Relaxed structures from a DFT study of N on O's site in amorphous InGaZnO4 (cooled at 270 K/ps)

They can include metastable forms and reference structures, such as a clean host or a free molecule. Learned potentials proposed many of the starting structures, and made any amorphous part.

A periodic cell (Ga24In24NO95Zn24, charge -1), relaxed in r2SCAN:
168
Lattice="12.8965 0 0 0 12.8965 0 0 0 12.8965" pbc="T T T"
O 0.666 0.561 0.036
Zn 10.454 7.709 0.04
In 8.704 0.345 0.12
O 0.646 4.643 0.135
O 12.285 7.085 0.064
In 6.287 8.147 0.062
In 0.409 8.903 0.144
In 0.031 2.544 0.193
O 6.234 2.398 0.362
Zn 5.481 4.36 0.43
In 3.438 11.013 0.524
Ga 3.099 7.4 0.552
O 6.863 5.803 0.689
O 10.54 9.527 0.751
Zn 8.646 9.922 0.837
O 5.226 10.074 0.847
Ga 0.227 11.916 0.822
O 9.901 5.961 1.137
In 11.925 5.368 1.256
O 4.726 7.479 1.314
O 8.959 1.983 1.379
Zn 3.373 1.859 1.477
O 4.398 12.876 1.507
O 11.579 3.346 1.603
O 1.766 11.271 1.618
O 8.504 11.711 1.64
O 4.112 3.918 1.673
In 2.166 4.676 1.685
O 7.419 8.72 1.691
In 6.32 11.678 1.657
O 1.504 2.592 1.794
O 1.819 6.757 1.771
O 11.873 11.777 2.076
In 7.086 2.271 2.227
O 12.839 9.075 2.351
Ga 10.288 2.542 2.537
Zn 6.61 5.847 2.574
Zn 4.874 8.986 2.628
Ga 11.105 9.989 2.611
O 6.845 0.39 3.039
Zn 10.022 6.746 2.998
O 11.936 6.078 3.244
Zn 0.567 7.384 3.183
Zn 1.401 10.199 3.153
O 6.718 3.849 3.438
O 9.981 8.601 3.404
O 3.076 9.198 3.365
O 10.586 0.973 3.456
O 3.512 1.917 3.547
Zn 7.952 8.456 3.5
O 5.339 11.054 3.544
O 8.19 6.412 3.595
O 5.072 5.887 3.712
In 8.828 12.335 3.738
In 4.726 0.176 3.833
O 2.204 4.431 3.811
In 1.334 2.269 3.89
In 4.538 3.851 3.87
O 0.777 0.131 4.045
O 9.729 3.543 4.006
Ga 11.86 12.532 3.952
N 10.631 11.124 4.139
O 5.95 8.515 4.395
O 7.958 10.386 4.381
O 12.385 2.967 4.699
Zn 11.651 4.793 4.711
In 8.236 4.79 4.937
O 1.318 7.637 5.03
Ga 6.239 10.29 4.981
Ga 2.992 8.67 5.072
O 0.948 10.404 5.12
O 5.508 1.672 5.211
Ga 5.548 6.856 5.182
O 8.557 0.854 5.374
In 10.386 1.945 5.447
O 3.397 12.555 5.444
In 9.719 9.825 5.5
Ga 1.572 12.168 5.484
In 2.321 5.513 5.566
O 3.807 7.107 5.782
O 11.667 0.305 5.938
O 10.185 5.535 5.881
Zn 3.717 1.967 5.974
O 3.965 4.05 5.978
O 11.48 8.605 5.973
Ga 7.098 1.703 6.13
O 1.679 2.17 6.057
O 6.889 6.089 6.141
Ga 0.373 8.905 6.108
O 0.255 5.038 6.266
O 7.781 3.41 6.505
O 8.907 8.12 6.542
Ga 0.081 3.142 6.56
Ga 10.491 7.194 6.623
O 3.326 9.593 6.614
O 6.046 11.077 6.578
Zn 4.14 11.366 6.878
O 11.119 3.073 7.048
O 9.28 11.123 7.113
O 1.405 12.369 7.289
In 11.03 12.065 7.495
Zn 3.845 7.941 7.628
O 6.741 0.862 7.73
Zn 6.835 4.674 7.666
O 2.495 5.555 7.685
Ga 7.622 7.356 7.655
Zn 7.505 11.777 7.663
O 5.834 7.946 7.808
O 0.707 8.263 7.828
Zn 1.906 1.258 7.934
Ga 3.785 4.16 7.919
O 3.794 2.142 8.012
In 10.127 4.643 8.067
In 0.513 6.178 8.053
O 8.38 5.723 8.335
O 11.271 6.707 8.263
O 0.607 2.779 8.432
O 12.282 10.678 8.529
O 5.27 4.936 8.634
O 4.204 12.385 8.616
Ga 5.227 1.051 8.724
Ga 1.02 11.458 8.848
O 10.652 0.453 9.102
O 7.765 8.484 9.243
In 12.075 8.686 9.328
O 3.775 7.771 9.535
Ga 5.839 8.488 9.604
O 2.315 10.414 9.607
O 7.84 11.902 9.57
O 0.921 0.229 9.705
O 10.634 3.497 9.716
In 12.079 1.806 9.848
O 3.108 4.091 9.824
Ga 1.319 3.829 9.864
O 0.394 5.368 9.956
Ga 3.931 11.21 9.989
Ga 9.189 0.043 10.141
O 5.397 10.177 10.254
O 5.521 1.631 10.443
In 4.428 5.914 10.467
Zn 2.369 8.629 10.506
O 10.518 9.165 10.614
Ga 8.772 8.541 10.712
O 0.549 8.158 10.836
Zn 4.143 2.961 10.974
O 8.547 1.563 11.096
O 0.909 2.535 11.079
O 5.882 7.366 11.102
Zn 6.934 11.13 11.079
Ga 9.807 2.987 11.267
In 2.023 0.666 11.414
Zn 6.923 2.866 11.39
O 5.44 4.33 11.433
O 3.556 12.076 11.594
Zn 0.83 6.214 11.66
O 9.8 12.112 11.704
O 9.041 7.076 11.793
O 11.238 2.028 11.869
O 8.511 4.083 11.876
O 7.791 9.575 11.949
Zn 10.922 10.62 11.908
O 2.862 6.278 11.989
O 12.802 10.754 12.294
Zn 5.187 0.781 12.432
O 3.456 1.836 12.379
O 6.728 12.46 12.547
O 2.522 9.048 12.704
Ga 8.507 5.634 12.801

A periodic cell (Ga24In24NO95Zn24, charge -1), relaxed in HSE06:
168
Lattice="12.8965 0 0 0 12.8965 0 0 0 12.8965" pbc="T T T"
O 0.649 0.564 0.036
Zn 10.464 7.704 0.045
In 8.684 0.338 0.131
O 12.299 7.082 0.066
In 6.277 8.157 0.063
In 0.409 8.901 0.133
In 0.028 2.545 0.193
O 0.641 4.633 0.155
O 6.234 2.411 0.369
Zn 5.476 4.365 0.431
Ga 3.09 7.394 0.541
In 3.441 11.012 0.521
O 6.873 5.785 0.694
O 10.524 9.526 0.755
Ga 0.237 11.916 0.833
Zn 8.628 9.918 0.853
O 5.224 10.09 0.864
O 9.907 5.964 1.126
In 11.914 5.356 1.246
O 4.717 7.491 1.287
O 8.948 1.96 1.394
Zn 3.365 1.861 1.482
O 4.396 12.888 1.513
O 11.555 3.34 1.579
O 1.785 11.289 1.617
O 8.475 11.71 1.648
O 4.09 3.924 1.666
In 2.147 4.663 1.704
O 7.414 8.689 1.688
In 6.3 11.703 1.667
O 1.492 2.586 1.815
O 1.833 6.735 1.767
O 11.899 11.762 2.098
In 7.081 2.271 2.229
O 12.846 9.07 2.337
Ga 10.285 2.532 2.537
Zn 6.64 5.838 2.579
Zn 4.874 8.975 2.628
Ga 11.109 9.985 2.611
O 6.843 0.402 3.036
Zn 10.031 6.74 2.999
Zn 1.412 10.188 3.137
O 11.942 6.059 3.225
Zn 0.57 7.373 3.167
O 6.696 3.835 3.434
O 9.988 8.596 3.394
O 3.082 9.192 3.375
O 10.591 0.969 3.456
Zn 7.964 8.456 3.499
O 3.522 1.931 3.568
O 8.207 6.396 3.605
O 5.352 11.076 3.554
O 5.085 5.896 3.701
In 8.827 12.33 3.738
In 4.726 0.181 3.846
In 4.521 3.881 3.849
O 2.213 4.437 3.821
In 1.339 2.256 3.905
O 9.72 3.527 4.005
Ga 11.853 12.526 3.964
O 0.766 0.132 4.075
N 10.617 11.123 4.131
O 5.951 8.52 4.394
O 7.967 10.381 4.388
O 12.395 2.965 4.694
Zn 11.652 4.789 4.715
In 8.238 4.782 4.941
O 1.316 7.632 5.025
Ga 6.247 10.292 4.976
Ga 2.985 8.663 5.076
O 0.952 10.388 5.118
O 5.511 1.62 5.238
Ga 5.547 6.859 5.172
O 8.561 0.855 5.363
In 10.386 1.938 5.439
O 3.391 12.527 5.428
In 9.723 9.84 5.506
Ga 1.577 12.145 5.486
In 2.326 5.504 5.576
O 3.807 7.102 5.78
O 11.637 0.296 5.949
O 10.18 5.547 5.864
Zn 3.732 2 5.966
O 3.983 4.061 5.97
O 11.47 8.608 5.971
Ga 7.103 1.692 6.132
O 1.681 2.194 6.062
O 6.89 6.102 6.131
Ga 0.361 8.892 6.094
O 0.254 5.041 6.265
O 7.752 3.411 6.484
Ga 0.074 3.15 6.556
Ga 10.484 7.196 6.619
O 8.913 8.135 6.551
O 3.333 9.593 6.604
O 6.061 11.062 6.579
Zn 4.16 11.372 6.869
O 11.107 3.095 7.017
O 9.301 11.128 7.116
O 1.4 12.372 7.285
In 11.033 12.072 7.519
Zn 3.879 7.97 7.621
O 6.753 0.867 7.741
Zn 6.828 4.693 7.651
O 2.471 5.519 7.677
Ga 7.632 7.363 7.657
Zn 7.516 11.774 7.673
O 5.852 7.952 7.825
O 0.675 8.25 7.817
Zn 1.903 1.265 7.921
Ga 3.785 4.157 7.922
O 3.801 2.145 8.007
In 0.504 6.173 8.047
In 10.134 4.653 8.061
O 11.268 6.69 8.247
O 8.389 5.722 8.311
O 0.586 2.774 8.432
O 12.291 10.691 8.54
O 5.263 4.936 8.636
O 4.222 12.384 8.621
Ga 5.232 1.054 8.722
Ga 1.031 11.47 8.848
O 10.671 0.446 9.129
O 7.772 8.469 9.26
In 12.082 8.704 9.327
O 3.778 7.763 9.526
Ga 5.851 8.49 9.617
O 2.321 10.417 9.599
O 7.865 11.902 9.583
O 0.947 0.235 9.708
O 10.618 3.487 9.69
O 3.102 4.084 9.819
In 12.082 1.815 9.854
Ga 1.319 3.822 9.854
O 0.399 5.362 9.943
Ga 3.93 11.215 9.991
Ga 9.202 0.048 10.164
O 5.395 10.18 10.254
O 5.522 1.642 10.439
In 4.427 5.92 10.459
Zn 2.368 8.625 10.494
O 10.521 9.171 10.602
Ga 8.781 8.542 10.72
O 0.542 8.169 10.825
Zn 4.142 2.965 10.975
O 8.554 1.564 11.109
O 0.909 2.537 11.078
O 5.868 7.376 11.114
Zn 6.94 11.129 11.081
Ga 9.805 2.99 11.249
In 2.011 0.664 11.427
Zn 6.922 2.88 11.393
O 5.423 4.344 11.434
O 3.529 12.063 11.597
Zn 0.825 6.21 11.652
O 9.803 12.127 11.731
O 11.251 2.062 11.849
O 9.053 7.077 11.791
O 8.52 4.092 11.864
Zn 10.912 10.618 11.92
O 2.851 6.304 11.959
O 7.791 9.569 11.952
O 12.792 10.75 12.32
Zn 5.189 0.798 12.436
O 3.448 1.827 12.372
O 6.721 12.464 12.555
O 2.508 9.048 12.72
Ga 8.508 5.638 12.793
